Relaxed point defects in GaAlSb2 (P-4m2)

Each is one defect in a periodic cell, named by the atoms that it adds and removes. Nearby atoms may have rearranged, and its site needn't be the most stable one. Unless it was free, the lattice is the bulk crystal's, which may come from another functional.

One Ga vacancy (Al16Ga15Sb32, net moment 1.2 μB), relaxed in r2SCAN:
63
Lattice="-8.7075 -8.7075 0 8.7075 -8.7075 0 0 26.1226 12.3075" pbc="T T T"
Ga 0 -13.12 0.029
Ga 0 -4.295 0.029
Sb 0 -1.998 1.366
Sb 0 1.998 1.366
Sb 0 -10.895 1.53
Sb -4.364 -6.538 1.526
Sb 0 -6.52 1.53
Sb 4.364 -6.538 1.526
Sb -4.343 -2.169 1.526
Sb 4.343 -2.169 1.526
Al -2.108 -2.165 3.011
Al 2.108 -2.165 3.011
Al -2.108 2.165 3.011
Al 2.108 2.165 3.011
Al -2.184 -6.526 3.072
Al 2.184 -6.526 3.072
Al -6.523 -2.182 3.072
Al 6.523 -2.182 3.072
Sb -2.167 -4.336 4.609
Sb 2.167 -4.336 4.609
Sb -6.534 0 4.621
Sb -2.173 0 4.595
Sb 2.173 0 4.595
Sb 6.534 0 4.621
Sb -2.167 4.336 4.609
Sb 2.167 4.336 4.609
Ga -4.346 0 6.147
Ga 0 0 6.134
Ga 4.346 0 6.147
Ga -4.354 4.354 6.151
Ga 0 4.361 6.156
Ga 4.354 4.354 6.151
Ga 0 8.708 6.169
Ga 0 13.054 6.156
Sb 0 2.174 7.682
Sb -4.336 6.54 7.694
Sb 0 6.534 7.708
Sb 4.336 6.54 7.694
Sb -4.336 10.875 7.694
Sb 0 10.881 7.708
Sb 4.336 10.875 7.694
Sb 0 15.241 7.682
Al -6.526 10.892 9.231
Al 6.526 10.892 9.231
Al -2.182 15.231 9.231
Al 2.182 15.231 9.231
Al -2.166 6.599 9.291
Al 2.166 6.599 9.291
Al -2.166 10.816 9.291
Al 2.166 10.816 9.291
Sb -6.538 13.072 10.776
Sb -2.169 13.051 10.776
Sb 2.169 13.051 10.776
Sb 6.538 13.072 10.776
Sb -2.187 17.415 10.773
Sb 2.187 17.415 10.773
Sb -1.998 8.708 10.937
Sb 1.998 8.708 10.937
Ga -4.354 13.061 12.305
Ga 4.354 13.061 12.305
Ga -4.412 17.415 12.273
Ga 0 17.415 12.305
Ga 4.412 17.415 12.273
